Relaxed structures from a DFT study of these cases:
- bis(cyclopentadienyl)dihydridomolybdenum adsorbed on a full inhibitor layer of acetic acid (bound by AcOH → C2H3O2* + ½ H2; 5.6 per nm²) on bare TiN(100)
- the reaction [C2H3O2]* + MoCp2H2 → H* + [C2H3O2]MoH(C5H5)2* (MoCp2H2 = bis(cyclopentadienyl)dihydridomolybdenum) at a full inhibitor layer of acetic acid (bound by AcOH → C2H3O2* + ½ H2; 5.6 per nm²) on bare TiN(100)
- the reaction MoCp2H2 → MoH2(C5H5)* + C5H5* (MoCp2H2 = bis(cyclopentadienyl)dihydridomolybdenum) at a full inhibitor layer of acetic acid (bound by AcOH → C2H3O2* + ½ H2; 5.6 per nm²) on bare TiN(100)
- bis(cyclopentadienyl)dihydridomolybdenum adsorbed on a full inhibitor layer of acetic acid (bound by AcOH → C2H3O2* + ½ H2; 5.6 per nm²), less one molecule per cell, on bare TiN(100)
- the reaction [C2H3O2]* + MoCp2H2 → H* + [C2H3O2]MoH(C5H5)2* (MoCp2H2 = bis(cyclopentadienyl)dihydridomolybdenum) at a full inhibitor layer of acetic acid (bound by AcOH → C2H3O2* + ½ H2; 5.6 per nm²), less one molecule per cell, on bare TiN(100)

They can include metastable forms and reference structures, such as a clean host or a free molecule. Learned potentials proposed many of the starting structures, and made any amorphous part.

A slab (C28H39MoN80O18Ti80), relaxed in r2SCAN+rVV10 with the first 80 atoms held:
246
Lattice="13.3585 0 0 0 13.3585 0 0 0 27.5" pbc="T T F"
N 0 0 6
N 6.679 0 6
Ti 4.676 0.668 6
Ti 11.355 0.668 6
N 2.672 1.336 6
N 9.351 1.336 6
Ti 0.668 2.004 6
Ti 7.347 2.004 6
N 5.343 2.672 6
N 12.023 2.672 6
Ti 3.34 3.34 6
Ti 10.019 3.34 6
N 1.336 4.008 6
N 8.015 4.008 6
Ti 6.011 4.676 6
Ti 12.691 4.676 6
N 4.008 5.343 6
N 10.687 5.343 6
Ti 2.004 6.011 6
Ti 8.683 6.011 6
N 0 6.679 6
N 6.679 6.679 6
Ti 4.676 7.347 6
Ti 11.355 7.347 6
N 2.672 8.015 6
N 9.351 8.015 6
Ti 0.668 8.683 6
Ti 7.347 8.683 6
N 5.343 9.351 6
N 12.023 9.351 6
Ti 3.34 10.019 6
Ti 10.019 10.019 6
N 1.336 10.687 6
N 8.015 10.687 6
Ti 6.011 11.355 6
Ti 12.691 11.355 6
N 4.008 12.023 6
N 10.687 12.023 6
Ti 2.004 12.691 6
Ti 8.683 12.691 6
Ti 0 0 8.112
Ti 6.679 0 8.112
N 4.676 0.668 8.112
N 11.355 0.668 8.112
Ti 2.672 1.336 8.112
Ti 9.351 1.336 8.112
N 0.668 2.004 8.112
N 7.347 2.004 8.112
Ti 5.343 2.672 8.112
Ti 12.023 2.672 8.112
N 3.34 3.34 8.112
N 10.019 3.34 8.112
Ti 1.336 4.008 8.112
Ti 8.015 4.008 8.112
N 6.011 4.676 8.112
N 12.691 4.676 8.112
Ti 4.008 5.343 8.112
Ti 10.687 5.343 8.112
N 2.004 6.011 8.112
N 8.683 6.011 8.112
Ti 0 6.679 8.112
Ti 6.679 6.679 8.112
N 4.676 7.347 8.112
N 11.355 7.347 8.112
Ti 2.672 8.015 8.112
Ti 9.351 8.015 8.112
N 0.668 8.683 8.112
N 7.347 8.683 8.112
Ti 5.343 9.351 8.112
Ti 12.023 9.351 8.112
N 3.34 10.019 8.112
N 10.019 10.019 8.112
Ti 1.336 10.687 8.112
Ti 8.015 10.687 8.112
N 6.011 11.355 8.112
N 12.691 11.355 8.112
Ti 4.008 12.023 8.112
Ti 10.687 12.023 8.112
N 2.004 12.691 8.112
N 8.683 12.691 8.112
Ti 4.677 0.674 10.221
Ti 11.358 0.665 10.248
N 9.353 1.329 10.245
Ti 0.661 2.01 10.236
Ti 7.352 1.997 10.222
N 5.349 2.673 10.247
Ti 3.346 3.348 10.218
Ti 6.018 4.677 10.209
N 4.009 5.353 10.248
Ti 1.998 6.016 10.226
Ti 8.688 5.999 10.224
N 6.678 6.68 10.249
Ti 11.363 7.334 10.228
Ti 4.664 7.364 10.221
Ti 0.668 8.692 10.228
Ti 7.346 8.677 10.221
Ti 3.335 10.029 10.237
Ti 10.014 10.004 10.216
N 8.011 10.68 10.249
Ti 6.006 11.355 10.215
Ti 12.689 11.357 10.217
N 10.682 12.014 10.248
Ti 2.006 12.705 10.227
Ti 8.677 12.677 10.237
N 0.001 0.003 10.262
N 2.672 1.346 10.257
N 12.022 2.668 10.261
Ti 10.03 3.338 10.254
N 1.336 4.01 10.259
N 8.021 3.999 10.254
Ti 12.689 4.669 10.254
N 10.691 5.337 10.267
N 0.002 6.678 10.262
N 2.666 8.025 10.258
N 9.352 8.002 10.253
N 12.021 9.347 10.251
N 5.34 9.356 10.255
N 1.336 10.698 10.257
N 4.005 12.029 10.251
N 6.679 13.356 10.257
N 6.013 4.682 12.237
N 6.007 11.355 12.246
N 12.681 11.361 12.25
N 11.358 0.633 12.32
N 4.671 0.706 12.279
Ti 9.333 1.308 12.284
N 0.666 1.995 12.316
N 7.358 1.973 12.3
N 3.385 3.368 12.261
Ti 4.02 5.361 12.34
N 2.021 6.003 12.284
N 8.657 5.988 12.293
Ti 6.68 6.672 12.347
N 4.66 7.387 12.277
N 11.379 7.352 12.295
N 7.354 8.648 12.285
N 0.655 8.72 12.298
N 9.989 9.982 12.275
Ti 10.686 11.975 12.343
N 2.02 12.734 12.311
Ti 13.352 0.006 12.354
Ti 2.675 1.36 12.365
Ti 5.371 2.679 12.353
Ti 12.032 2.657 12.363
N 10.017 3.325 12.38
Ti 1.342 4.007 12.363
Ti 8.02 3.995 12.361
N 12.701 4.67 12.394
Ti 10.691 5.335 12.388
Ti 0.01 6.672 12.38
Ti 2.65 8.048 12.371
Ti 9.347 7.992 12.359
Ti 12.032 9.342 12.353
Ti 5.341 9.36 12.361
N 3.334 10.037 12.368
Ti 1.327 10.736 12.36
Ti 8.008 10.671 12.351
Ti 4.001 12.037 12.355
N 8.673 12.667 12.357
Ti 6.667 13.346 12.372
H 10.361 0.724 14.085
H 12.102 2.303 14.322
O 2.726 1.784 14.408
O 5.664 2.887 14.39
O 1.742 3.803 14.358
O 7.664 3.908 14.375
O 4.31 5.64 14.366
O 10.489 5.663 14.408
O 6.325 6.627 14.382
O 0.323 6.854 14.394
O 9.463 7.666 14.397
O 2.315 7.899 14.402
O 5.691 9.528 14.395
O 11.823 9.586 14.378
O 7.727 10.483 14.378
O 1.095 11.16 14.354
O 10.78 11.57 14.361
O 4.248 12.254 14.372
O 6.274 13.222 14.384
O 13.345 13.11 14.599
C 2.478 2.924 14.897
C 5.225 6.318 14.92
C 11.162 10.511 14.934
C 5.215 12.825 14.95
C 9.791 1.019 14.965
C 6.633 3.471 14.958
C 9.944 6.652 14.977
C 1.304 7.402 14.974
C 6.723 9.981 14.963
C 0.57 12.052 15.06
H 10.035 3.232 15.2
H 8.755 12.49 15.448
C 8.972 0.155 15.718
C 9.919 2.266 15.674
Mo 11.979 1.383 15.924
H 3.906 4.036 15.861
H 0.327 3.846 15.951
C 3.141 3.331 16.176
H 4.563 7.849 16.165
C 4.956 6.837 16.302
H 9.777 9.832 16.336
C 6.536 3.69 16.442
C 10.758 10.315 16.364
C 5.081 13.078 16.422
H 4.741 0.752 16.531
C 9.882 6.6 16.478
C 1.245 7.451 16.475
C 6.787 9.905 16.464
C 0.657 11.831 16.539
H 11.385 0.018 16.712
H 1.498 1.528 16.659
H 3.603 2.494 16.691
C 13.316 3.134 16.671
H 5.659 4.295 16.666
H 7.265 8.957 16.724
H 1.003 10.817 16.726
H 2.45 3.859 16.83
H 7.425 4.193 16.81
H 9.471 5.637 16.783
H 4.202 6.24 16.811
H 0.275 7.847 16.779
C 8.561 0.829 16.883
C 9.151 2.08 16.877
H 6.413 2.732 16.945
H 1.318 6.432 16.862
H 10.899 6.668 16.871
H 5.875 6.897 16.884
H 9.281 7.413 16.88
H 2.051 8.057 16.882
H 11.454 9.656 16.88
H 5.789 9.917 16.898
H 7.397 10.715 16.861
H 10.659 11.275 16.871
H 4.342 12.413 16.864
H 6.045 12.993 16.916
C 0.57 1.918 17.044
H 13.049 12.02 17.001
H 1.375 12.536 16.961
H 11.343 4.001 17.16
C 12.045 3.193 17.285
H 7.999 0.399 17.7
H 9.066 2.819 17.664
C 13.045 1.211 17.902
C 11.856 1.998 18.055
H 13.251 0.283 18.406
H 11.029 1.766 18.701
